Relaxed structures from a DFT study of interstitial O near the interface of orthorhombic HfO2(100) on amorphous SiO2

They can include metastable forms and reference structures, such as a clean host or a free molecule. Learned potentials proposed many of the starting structures, and made any amorphous part.

A periodic cell (Hf50O175Si37, charge -1, net moment 1 μB), relaxed in r2SCAN:
262
Lattice="11.2608 0 0 0.0512 11.2991 0 0 0 25.829" pbc="T T T"
O 11.162 10.275 0.018
O 6.705 1.127 0.121
O 2.868 6.064 0.153
O 4.919 7.708 0.212
O 9.262 1.941 0.284
O 0.328 6.795 0.321
O 7.225 8.889 0.281
O 4.849 4.18 0.436
O 2.445 10.965 0.392
Hf 2.413 1.881 0.937
Hf 9.074 4.147 0.926
Hf 1.081 4.984 0.918
Hf 3.539 9.34 1.088
Hf 11.258 8.62 1.159
Hf 6.807 10.747 1.237
Hf 5.889 2.825 1.34
Hf 4.615 5.93 1.263
Hf 10.426 0.653 1.412
Hf 8.203 7.417 1.386
O 8.758 10.732 1.738
O 4.233 1.619 1.782
O 10.869 3.713 1.823
O 6.555 6.212 1.858
O 1.847 8.452 1.9
O 0.951 1.122 2.443
O 2.026 3.432 2.426
O 7.686 3.353 2.411
O 5.344 10.085 2.405
O 9.909 7.932 2.533
O 8.866 5.62 2.559
O 4.156 7.918 2.64
O 6.478 1.052 2.71
O 3.253 5.599 2.664
O 11.003 10.224 2.657
O 0.737 6.123 2.945
O 7.499 8.626 3.01
O 3.029 10.696 3.017
O 9.772 1.645 3.108
O 5.311 3.986 3.054
Hf 4.61 0.541 3.592
Hf 0.273 2.868 3.593
Hf 7.039 5.12 3.625
Hf 2.422 7.321 3.602
Hf 9.248 9.684 3.692
Hf 7.929 1.839 4.003
Hf 3.433 4.08 4.003
Hf 10.276 6.303 3.994
Hf 5.644 8.581 3.951
Hf 1.266 10.863 3.962
O 3.48 1.977 4.451
O 10.299 4.238 4.505
O 5.802 6.513 4.47
O 1.251 8.77 4.496
O 8.065 11.074 4.513
O 0.51 1.31 5.008
O 7.277 3.582 5.047
O 9.537 8.097 5.033
O 5.047 10.338 5.011
O 2.74 5.825 5.11
O 1.673 3.557 5.206
O 8.439 5.828 5.19
O 3.928 8.07 5.235
O 10.676 10.361 5.237
O 6.15 1.317 5.293
O 4.651 4.261 5.725
O 0.17 6.522 5.721
O 6.918 8.806 5.686
O 2.451 11.058 5.715
O 9.124 2.036 5.755
Hf 0.077 8.617 6.244
Hf 2.297 1.813 6.257
Hf 9.072 4.093 6.271
Hf 4.557 6.342 6.259
Hf 6.826 10.874 6.259
Hf 10.326 0.645 6.589
Hf 5.839 2.886 6.645
Hf 1.362 5.129 6.642
Hf 8.089 7.413 6.572
Hf 3.64 9.656 6.593
O 6.401 6.208 7.097
O 1.916 8.524 7.12
O 8.642 10.792 7.148
O 4.114 1.739 7.172
O 10.898 3.961 7.154
O 0.834 1.142 7.574
O 9.868 7.938 7.617
O 5.399 10.214 7.632
O 7.615 3.435 7.697
O 3.151 5.649 7.677
O 8.751 5.672 7.812
O 4.27 7.952 7.831
O 11.001 10.182 7.79
O 6.506 1.162 7.935
O 1.989 3.384 7.909
O 0.768 6.239 8.34
O 7.502 8.527 8.327
O 9.743 1.738 8.418
O 5.24 3.937 8.419
O 3.072 10.78 8.366
Hf 9.192 9.708 8.85
Hf 4.73 0.649 8.931
Hf 0.187 2.88 8.925
Hf 6.924 5.204 8.889
Hf 2.506 7.408 8.857
Hf 1.222 10.79 9.124
Hf 10.172 6.402 9.162
Hf 7.904 1.923 9.324
Hf 3.415 4.03 9.334
Hf 5.682 8.675 9.272
O 1.204 8.73 9.63
O 5.67 6.574 9.666
O 10.27 4.326 9.809
O 8.224 11.212 9.925
O 3.514 1.951 9.97
O 0.632 1.224 10.082
O 2.715 5.82 10.237
O 9.562 8.141 10.204
O 5.139 10.438 10.222
O 10.662 10.348 10.322
O 7.272 3.703 10.381
O 8.377 5.953 10.374
O 3.868 8.175 10.507
O 6.154 1.453 10.587
O 1.595 3.533 10.605
O 6.967 8.913 10.946
O 4.629 4.292 11.036
O 11.257 6.535 11.002
O 9.105 2.194 11.138
O 2.237 10.805 11.101
Hf 4.436 6.388 11.42
Hf 0.13 8.638 11.406
Hf 2.163 1.548 11.493
Hf 9.006 4.258 11.477
Hf 6.706 10.922 11.636
Hf 9.954 0.405 11.654
Hf 1.226 5.253 11.844
Hf 8.207 7.53 11.822
Hf 5.885 3.034 12.081
O 6.355 6.332 12.129
O 1.819 8.195 12.268
Hf 3.327 9.476 12.303
O 10.811 3.97 12.501
O 0.285 1.469 12.587
O 8.44 11.03 12.551
O 3.009 5.786 12.813
O 9.883 8.138 12.842
O 3.463 0.963 12.924
O 10.975 10.271 12.893
O 8.754 5.774 12.971
O 5.178 10.329 13.044
O 6.074 1.247 13.095
O 4.601 7.714 13.144
O 7.449 3.772 13.188
O 1.891 3.257 13.25
Si 0.274 2.852 13.41
O 7.277 8.23 13.523
O 4.531 3.395 13.553
Si 6.083 7.192 13.55
Si 4.783 0.481 13.753
O 0.805 5.826 13.768
Si 10.331 9.233 13.984
Si 7.793 5.111 14.131
O 2.718 9.83 14.176
Si 2.286 6.101 14.312
Si 3.164 3.481 14.369
O 6.454 5.966 14.588
O 0.337 8.669 14.79
O 10.968 2.638 14.855
O 9.182 9.56 15.059
O 2.901 4.86 15.159
O 2.56 7.413 15.188
Si 1.89 8.898 15.195
O 4.733 0.614 15.377
O 2.862 2.317 15.448
O 8.654 4.905 15.472
O 0.39 0.255 15.937
Si 11.031 1.721 16.198
Si 4.089 1.774 16.352
O 9.481 7.282 16.365
O 5.098 3.048 16.509
O 9.507 1.486 16.648
Si 9.152 8.876 16.551
Si 9.377 5.706 16.706
O 1.78 9.498 16.714
O 10.772 4.948 17.026
Si 0.516 10.434 17.143
O 7.686 9.041 17.245
O 0.592 2.608 17.272
O 10.391 9.595 17.33
O 7.52 2.927 17.392
Si 6.06 3.455 17.754
O 3.614 1.372 17.853
Si 8.707 2.002 17.968
Si 11.062 3.754 18.108
O 6.088 5.034 18.113
O 8.617 5.519 18.102
O 0.691 0.017 18.481
O 9.756 3.007 18.728
O 8.133 0.74 18.751
Si 7.142 8.885 18.808
O 5.526 2.662 19.049
Si 7.292 5.747 18.966
O 7.136 7.311 19.135
O 5.573 9.227 19.215
Si 4.188 1.815 19.332
O 0.706 4.318 19.3
O 1.321 6.896 19.628
O 8.197 9.71 19.653
O 0.569 9.344 20.006
Si 0.316 10.93 20.006
O 4.576 0.487 20.124
Si 8.421 0.001 20.239
Si 1.187 5.44 20.324
O 3.123 8.761 20.304
O 3.277 2.69 20.373
O 7.46 5.086 20.428
O 10.098 11.281 20.389
Si 1.601 8.241 20.498
Si 4.724 8.891 20.573
O 2.648 5.125 20.907
O 8.189 1.563 21.033
O 1.219 0.396 21.063
O 5.101 4.389 21.192
O 5.195 7.513 21.296
Si 3.591 3.932 21.403
O 0.195 5.546 21.612
O 7.649 10.811 21.591
Si 4.746 0.25 21.725
Si 6.582 4.707 21.732
O 4.991 9.956 21.768
O 1.149 7.94 22.041
Si 7.331 1.848 22.333
O 5.807 1.266 22.382
O 3.373 0.569 22.486
Si 1.781 0.689 22.529
O 7.209 3.458 22.496
O 6.47 5.898 22.826
Si 0.472 6.648 22.772
Si 5.439 7.136 22.846
O 3.386 3.724 23.01
O 1.413 2.158 23.127
O 4.054 6.803 23.608
O 10.372 6.807 23.635
O 1.282 10.915 23.637
O 8.109 1.451 23.729
O 6.154 8.316 23.722
O 1.598 6.233 23.847
Si 2.53 2.883 24.094
Si 2.796 7.009 24.63
O 3.341 1.801 24.966
Si 7.903 1.964 25.209
Si 10.144 6.472 25.219
O 2.6 8.527 25.166
Si 5.857 8.745 25.222
Si 1.156 11.11 25.215
O 1.872 3.616 25.457
O 10.632 4.814 25.477
O 7.411 3.461 25.615
O 5.183 10.164 25.627
O 0.595 1.278 25.744
O 8.6 5.926 25.782
O 9.642 8.021 25.815

A periodic cell (Hf50O175Si37, charge -1, net moment 1 μB), relaxed in r2SCAN:
262
Lattice="11.2608 0 0 0.0512 11.2991 0 0 0 25.829" pbc="T T T"
O 11.146 10.24 0.028
O 6.689 1.101 0.145
O 2.88 6.017 0.149
O 4.949 7.651 0.22
O 9.255 1.919 0.301
O 0.352 6.77 0.301
O 7.247 8.853 0.27
O 4.844 4.141 0.425
O 2.437 10.908 0.356
Hf 2.403 1.846 0.931
Hf 9.077 4.12 0.944
Hf 1.097 4.963 0.942
Hf 3.543 9.277 1.031
Hf 11.247 8.582 1.165
Hf 6.796 10.701 1.233
Hf 4.617 5.88 1.278
Hf 10.417 0.622 1.428
Hf 5.876 2.798 1.353
Hf 8.203 7.379 1.381
O 8.746 10.71 1.742
O 4.22 1.596 1.777
O 10.868 3.688 1.837
O 6.562 6.174 1.854
O 1.853 8.422 1.863
O 0.943 1.094 2.446
O 7.673 3.324 2.421
O 2.019 3.396 2.432
O 5.317 10.056 2.379
O 9.892 7.905 2.532
O 3.213 5.57 2.65
O 8.865 5.59 2.563
O 4.151 7.883 2.626
O 6.461 1.019 2.719
O 10.992 10.193 2.661
O 0.721 6.115 2.937
O 5.29 3.993 3.038
O 7.482 8.611 2.992
O 3.012 10.68 3.02
O 9.763 1.62 3.115
Hf 4.586 0.513 3.588
Hf 0.264 2.844 3.602
Hf 7.034 5.101 3.631
Hf 2.417 7.306 3.594
Hf 9.234 9.663 3.694
Hf 5.632 8.562 3.942
Hf 7.914 1.813 4.009
Hf 3.417 4.062 4.006
Hf 10.268 6.283 4.002
Hf 1.256 10.842 3.964
O 3.478 1.963 4.453
O 10.296 4.222 4.51
O 5.791 6.497 4.461
O 1.237 8.746 4.483
O 8.057 11.052 4.514
O 0.501 1.29 5.013
O 7.263 3.563 5.047
O 9.525 8.078 5.031
O 5.041 10.319 5.003
O 2.728 5.812 5.102
O 1.665 3.54 5.211
O 8.429 5.811 5.189
O 3.917 8.056 5.226
O 10.665 10.343 5.239
O 6.146 1.3 5.301
O 4.641 4.25 5.72
O 0.161 6.508 5.723
O 6.908 8.789 5.677
O 2.444 11.044 5.714
O 9.115 2.021 5.754
Hf 0.067 8.604 6.246
Hf 2.289 1.797 6.262
Hf 9.063 4.077 6.275
Hf 4.545 6.329 6.257
Hf 6.816 10.857 6.261
Hf 10.318 0.632 6.592
Hf 5.829 2.873 6.647
Hf 1.352 5.116 6.647
Hf 8.079 7.401 6.574
Hf 3.632 9.642 6.593
O 6.39 6.198 7.092
O 1.906 8.513 7.114
O 8.633 10.782 7.145
O 4.102 1.73 7.173
O 10.889 3.951 7.155
O 0.827 1.132 7.579
O 9.858 7.93 7.615
O 5.388 10.203 7.63
O 7.604 3.426 7.697
O 3.14 5.64 7.673
O 8.743 5.663 7.81
O 4.259 7.941 7.826
O 10.994 10.173 7.791
O 6.493 1.154 7.936
O 1.976 3.377 7.916
O 0.758 6.233 8.34
O 7.491 8.518 8.321
O 9.733 1.733 8.415
O 5.229 3.929 8.416
O 3.062 10.77 8.362
Hf 4.717 0.645 8.935
Hf 0.176 2.873 8.93
Hf 6.913 5.2 8.889
Hf 2.494 7.401 8.859
Hf 9.182 9.703 8.85
Hf 1.214 10.786 9.13
Hf 10.162 6.401 9.164
Hf 7.891 1.92 9.323
Hf 3.406 4.022 9.34
Hf 5.671 8.669 9.271
O 1.195 8.726 9.633
O 5.657 6.569 9.662
O 10.269 4.328 9.81
O 8.209 11.209 9.912
O 3.499 1.945 9.968
O 0.615 1.22 10.09
O 2.701 5.814 10.235
O 9.554 8.141 10.205
O 5.124 10.432 10.222
O 10.652 10.344 10.319
O 7.262 3.704 10.381
O 8.366 5.955 10.364
O 3.858 8.168 10.502
O 6.141 1.454 10.582
O 1.59 3.525 10.622
O 6.957 8.915 10.937
O 4.625 4.293 11.03
O 11.241 6.537 11.01
O 9.096 2.197 11.128
O 2.232 10.81 11.099
Hf 4.423 6.383 11.423
Hf 0.119 8.64 11.416
Hf 2.151 1.551 11.508
Hf 8.997 4.263 11.472
Hf 9.957 0.414 11.646
Hf 6.702 10.926 11.628
Hf 8.2 7.539 11.822
Hf 1.205 5.247 11.851
Hf 5.883 3.044 12.09
O 6.345 6.339 12.124
O 1.813 8.201 12.264
Hf 3.328 9.477 12.29
O 10.794 3.969 12.507
O 8.438 11.03 12.535
O 0.277 1.477 12.589
O 2.99 5.784 12.812
O 3.467 0.976 12.925
O 8.751 5.79 12.945
O 9.856 8.178 12.857
O 10.979 10.292 12.882
O 5.177 10.336 13.035
O 6.077 1.255 13.087
O 4.591 7.712 13.144
O 7.455 3.785 13.191
O 1.856 3.253 13.298
Si 0.234 2.847 13.435
O 4.513 3.414 13.539
Si 6.076 7.194 13.548
O 7.265 8.24 13.522
Si 4.788 0.487 13.749
O 0.786 5.834 13.767
Si 10.31 9.286 13.989
Si 7.81 5.131 14.125
O 2.717 9.841 14.154
Si 2.268 6.106 14.313
Si 3.158 3.488 14.382
O 6.461 5.971 14.583
O 10.832 2.605 14.839
O 0.321 8.712 14.786
O 9.186 9.696 15.069
O 2.89 4.871 15.164
O 2.54 7.427 15.173
Si 1.881 8.916 15.174
O 4.772 0.621 15.37
O 8.716 4.979 15.439
O 2.909 2.317 15.46
O 0.434 0.337 15.954
Si 11.044 1.791 16.247
Si 4.156 1.794 16.349
O 9.456 7.421 16.254
O 5.148 3.085 16.472
Si 9.438 5.85 16.626
Si 9.16 8.995 16.56
O 1.799 9.528 16.685
O 9.622 1.499 16.912
O 10.913 5.233 16.893
O 0.703 2.794 17.128
Si 0.565 10.492 17.128
O 7.736 9.137 17.349
O 10.426 9.671 17.34
O 7.584 3.079 17.351
Si 6.108 3.554 17.703
O 3.707 1.377 17.854
Si 11.22 4 17.931
O 6.126 5.15 18.039
O 8.669 5.709 18.019
Si 8.739 2.219 18.119
O 7.802 0.646 18.382
O 0.822 0.021 18.486
O 9.875 3.396 18.513
Si 7.346 5.829 18.903
Si 7.081 8.944 18.866
O 5.54 2.793 19.009
O 0.914 4.499 19.123
O 7.21 7.381 19.227
O 5.464 9.144 19.194
Si 4.261 1.873 19.321
O 8.403 2.014 19.741
O 1.413 7.023 19.671
Si 8.316 0.195 19.928
O 7.883 9.89 19.857
O 9.924 0 20.019
Si 0.251 10.995 19.951
O 0.539 9.428 20.136
O 4.722 0.591 20.164
O 3.277 2.694 20.348
O 7.494 5.061 20.318
Si 1.285 5.528 20.274
O 3.114 8.881 20.483
Si 1.595 8.337 20.601
Si 4.733 8.878 20.631
O 2.714 5.167 20.917
O 0.925 0.556 21.105
O 5.123 4.324 21.178
O 5.193 7.484 21.336
O 7.712 0.467 21.437
Si 3.6 3.922 21.391
O 0.246 5.564 21.537
Si 6.649 4.573 21.597
Si 4.681 0.243 21.75
O 5.132 9.985 21.76
O 7.302 3.205 22.142
O 1.12 7.962 22.116
O 3.209 0.425 22.337
Si 7.188 1.611 22.401
Si 1.648 0.702 22.515
O 5.619 1.232 22.626
O 6.55 5.739 22.743
Si 0.49 6.606 22.762
Si 5.509 6.982 22.84
O 3.389 3.683 22.995
O 1.385 2.171 23.154
O 4.138 6.637 23.631
O 10.388 6.719 23.628
O 1.182 10.917 23.628
O 6.222 8.159 23.733
O 8.069 1.426 23.769
O 1.639 6.165 23.807
Si 2.533 2.864 24.099
Si 2.846 6.92 24.599
O 3.321 1.746 24.944
O 2.676 8.455 25.1
Si 7.888 1.942 25.248
Si 10.161 6.424 25.219
Si 5.888 8.668 25.205
Si 1.126 11.084 25.212
O 1.893 3.585 25.477
O 10.646 4.776 25.501
O 7.401 3.441 25.624
O 5.208 10.096 25.577
O 0.579 1.249 25.758
O 8.609 5.886 25.781
O 9.652 7.974 25.805

A periodic cell (Hf50O175Si37, charge -2), relaxed in r2SCAN:
262
Lattice="11.2608 0 0 0.0512 11.2991 0 0 0 25.829" pbc="T T T"
O 11.189 10.252 0.021
O 6.403 1.216 0.112
O 2.902 6.056 0.127
O 4.988 7.655 0.211
O 0.368 6.779 0.303
O 7.276 8.889 0.322
O 2.488 10.935 0.39
O 9.342 2.047 0.492
O 4.75 4.11 0.538
Hf 2.436 1.888 0.942
Hf 9.107 3.974 0.874
Hf 1.101 4.98 0.937
Hf 3.599 9.309 1.021
Hf 6.808 10.827 1.133
Hf 11.273 8.605 1.166
Hf 4.624 5.896 1.277
Hf 10.38 0.694 1.367
Hf 8.23 7.358 1.395
Hf 5.917 2.844 1.46
O 8.736 10.738 1.749
O 4.215 1.63 1.846
O 1.896 8.455 1.847
O 10.896 3.838 1.926
O 6.559 6.174 1.868
O 5.389 10.115 2.332
O 0.959 1.145 2.44
O 2.052 3.444 2.443
O 7.721 3.38 2.494
O 9.922 7.934 2.53
O 8.861 5.66 2.63
O 4.195 7.941 2.629
O 6.506 1.072 2.717
O 3.254 5.623 2.678
O 11.02 10.199 2.672
O 0.764 6.197 2.969
O 5.325 4.018 3.137
O 7.528 8.566 3.051
O 3.049 10.697 3.055
O 9.815 1.639 3.182
Hf 4.612 0.547 3.587
Hf 0.286 2.876 3.603
Hf 2.448 7.362 3.591
Hf 7.08 5.146 3.656
Hf 9.251 9.693 3.667
Hf 5.679 8.596 3.931
Hf 1.264 10.889 3.942
Hf 7.966 1.852 4.021
Hf 3.44 4.1 4.017
Hf 10.291 6.316 3.993
O 3.508 1.994 4.485
O 5.819 6.544 4.495
O 1.274 8.788 4.501
O 8.082 11.079 4.528
O 10.327 4.259 4.555
O 0.541 1.322 5.036
O 9.561 8.114 5.04
O 5.085 10.346 5
O 7.299 3.602 5.093
O 2.756 5.855 5.119
O 1.691 3.576 5.228
O 8.456 5.849 5.235
O 3.944 8.097 5.236
O 10.688 10.381 5.245
O 6.175 1.336 5.315
O 6.935 8.825 5.71
O 2.47 11.075 5.728
O 9.142 2.056 5.793
O 4.657 4.288 5.762
O 0.182 6.546 5.753
Hf 0.096 8.639 6.233
Hf 2.322 1.827 6.261
Hf 9.097 4.116 6.287
Hf 4.578 6.369 6.254
Hf 6.851 10.89 6.255
Hf 10.355 0.662 6.587
Hf 5.865 2.912 6.648
Hf 1.38 5.156 6.643
Hf 8.114 7.441 6.574
Hf 3.66 9.678 6.581
O 6.417 6.244 7.121
O 1.933 8.551 7.132
O 4.138 1.764 7.189
O 10.922 3.99 7.183
O 8.661 10.821 7.168
O 0.852 1.168 7.591
O 9.885 7.973 7.633
O 5.412 10.244 7.634
O 7.634 3.465 7.73
O 3.166 5.68 7.692
O 8.772 5.703 7.833
O 4.288 7.982 7.845
O 11.024 10.206 7.8
O 2.013 3.409 7.922
O 6.529 1.19 7.958
O 9.763 1.764 8.444
O 5.262 3.972 8.436
O 0.788 6.268 8.362
O 7.522 8.564 8.351
O 3.092 10.806 8.377
Hf 4.745 0.679 8.928
Hf 0.205 2.911 8.928
Hf 6.941 5.239 8.891
Hf 2.519 7.44 8.856
Hf 9.215 9.743 8.853
Hf 1.242 10.822 9.122
Hf 10.191 6.442 9.165
Hf 7.922 1.96 9.329
Hf 3.434 4.072 9.323
Hf 5.7 8.71 9.27
O 5.689 6.612 9.686
O 1.225 8.762 9.652
O 10.287 4.365 9.819
O 3.537 1.99 9.97
O 8.252 11.246 9.956
O 0.657 1.253 10.088
O 2.736 5.857 10.249
O 9.578 8.181 10.224
O 5.16 10.469 10.23
O 10.686 10.382 10.337
O 7.285 3.74 10.402
O 8.391 5.995 10.381
O 3.884 8.209 10.528
O 6.173 1.488 10.607
O 1.61 3.572 10.606
O 4.644 4.326 11.048
O 11.27 6.579 11.016
O 6.975 8.948 10.97
O 2.271 10.844 11.107
O 9.122 2.235 11.156
Hf 4.464 6.418 11.427
Hf 0.141 8.677 11.419
Hf 2.186 1.593 11.478
Hf 9.024 4.301 11.472
Hf 6.725 10.961 11.641
Hf 9.959 0.442 11.656
Hf 1.247 5.296 11.837
Hf 8.224 7.57 11.825
Hf 5.912 3.076 12.082
O 6.381 6.355 12.151
O 1.828 8.241 12.291
Hf 3.351 9.506 12.276
O 10.829 4.024 12.489
O 0.309 1.51 12.58
O 8.453 11.07 12.577
O 3.021 5.835 12.818
O 3.486 1.049 12.92
O 9.89 8.188 12.868
O 10.979 10.323 12.918
O 8.784 5.818 12.967
O 5.178 10.38 13.043
O 6.094 1.294 13.115
O 1.896 3.329 13.237
O 7.481 3.808 13.204
O 4.628 7.739 13.166
Si 0.284 2.899 13.383
O 7.298 8.264 13.543
O 4.559 3.47 13.563
Si 6.111 7.218 13.566
Si 4.789 0.534 13.746
O 0.813 5.886 13.767
Si 10.333 9.286 14.004
Si 7.837 5.149 14.129
O 2.733 9.89 14.156
Si 3.176 3.558 14.343
Si 2.293 6.164 14.308
O 6.505 6.002 14.614
O 10.921 2.681 14.809
O 0.34 8.731 14.822
O 9.192 9.604 15.104
O 2.909 4.924 15.158
O 2.567 7.476 15.189
Si 1.909 8.966 15.177
O 4.719 0.665 15.372
O 2.846 2.381 15.398
O 8.743 4.958 15.448
O 0.372 0.309 15.904
Si 11.009 1.773 16.148
Si 4.045 1.826 16.322
O 5.066 3.083 16.541
O 9.415 7.352 16.476
O 9.492 1.538 16.64
Si 9.177 8.964 16.612
Si 9.388 5.752 16.724
O 1.827 9.593 16.691
O 10.817 5.068 17.09
Si 0.559 10.513 17.124
O 0.585 2.672 17.193
O 7.477 2.914 17.443
O 7.772 9.281 17.398
O 10.453 9.648 17.356
O 3.478 1.423 17.781
Si 6.005 3.414 17.824
Si 8.743 2.088 17.969
O 8.556 5.42 18.041
Si 11.111 3.804 18.087
O 6.035 4.988 18.233
O 0.699 0.13 18.453
O 9.788 3.087 18.706
O 8.282 0.862 18.875
Si 7.069 8.921 18.854
O 5.475 2.478 19.029
Si 7.294 5.764 18.958
O 7.328 7.355 19.014
O 5.455 8.966 19.169
Si 4.067 1.717 19.287
O 0.791 4.197 19.311
O 1.191 6.77 19.601
O 1.034 9.386 19.808
O 4.207 0.259 19.935
Si 0.434 10.861 19.946
O 7.73 9.878 19.968
O 10.136 10.75 20.197
Si 8.606 11.238 20.189
Si 1.24 5.328 20.341
O 3.268 2.621 20.389
O 3.217 8.188 20.427
O 7.472 5.26 20.451
Si 1.619 8.073 20.465
Si 4.765 8.566 20.605
O 2.756 5.096 20.823
O 1.069 0.428 21.11
O 5.181 4.224 21.174
Si 3.645 3.874 21.395
O 5.491 7.322 21.352
Si 4.606 0.042 21.506
O 8.306 0.736 21.517
O 7.583 3.147 21.73
Si 6.704 4.484 21.651
O 0.296 5.398 21.663
O 4.893 9.76 21.677
O 5.916 0.863 21.774
O 0.923 7.922 21.931
O 3.352 0.469 22.41
Si 7.218 1.677 22.402
Si 1.764 0.664 22.543
Si 0.465 6.59 22.762
O 6.569 5.548 22.898
Si 5.635 6.876 22.91
O 3.347 3.741 22.988
O 1.436 2.138 23.125
O 6.035 2.53 23.535
O 4.189 6.676 23.611
O 10.381 6.707 23.64
O 1.298 10.886 23.653
O 8.081 1.382 23.849
O 1.686 6.308 23.76
O 6.354 8.07 23.777
Si 2.545 2.875 24.097
Si 2.905 6.977 24.595
Si 7.006 2.196 24.744
O 3.33 1.769 24.954
O 2.74 8.509 25.089
Si 10.161 6.412 25.241
Si 5.958 8.654 25.216
Si 1.182 11.096 25.235
O 1.896 3.618 25.457
O 10.68 4.769 25.486
O 5.252 10.086 25.504
O 0.635 1.264 25.742
O 7.288 3.48 25.723
O 8.628 5.871 25.795
O 9.67 7.974 25.815
